Relaxed crystal structures

RbTl2NbO4 (Imm2), relaxed in r2SCAN:
{"group": "Imm2", "cell": {"a": 6.301, "b": 8.552, "c": 6.792}, "sites": [["Rb", "2a", 0, 0, 0], ["Tl", "4d", 0, 0.217, 0.4695], ["Nb", "2b", 0, 0.5, 0.9875], ["O", "4c", 0.2488, 0, 0.3421], ["O", "4d", 0, 0.322, 0.141]]}

Rb2BaNb2O7 (Fmm2), relaxed in r2SCAN:
{"group": "Fmm2", "cell": {"a": 22.572, "b": 5.746, "c": 5.754}, "sites": [["Ba", "4a", 0, 0, 0], ["Rb", "8d", 0.1918, 0, -0.0021], ["Nb", "8d", 0.0952, 0, 0.5091], ["O", "4a", 0, 0, 0.4858], ["O", "8d", 0.1764, 0, 0.4888], ["O", "16e", 0.0884, 0.2514, 0.2376]]}

RbNa2NbO4 (P21/m), relaxed in r2SCAN:
{"group": "P2_1/m", "cell": {"a": 5.754, "b": 6.051, "c": 7.844, "beta": 93.3}, "sites": [["Rb", "2e", 0.8415, 0.25, 0.8286], ["Na", "2e", 0.3378, 0.25, 0.5498], ["Na", "2e", 0.3757, 0.25, 0.0456], ["Nb", "2e", 0.8203, 0.25, 0.2818], ["O", "2e", 0.7234, 0.25, 0.5009], ["O", "2e", 0.1419, 0.25, 0.2735], ["O", "4f", 0.6985, 1.0048, 0.1658]]}
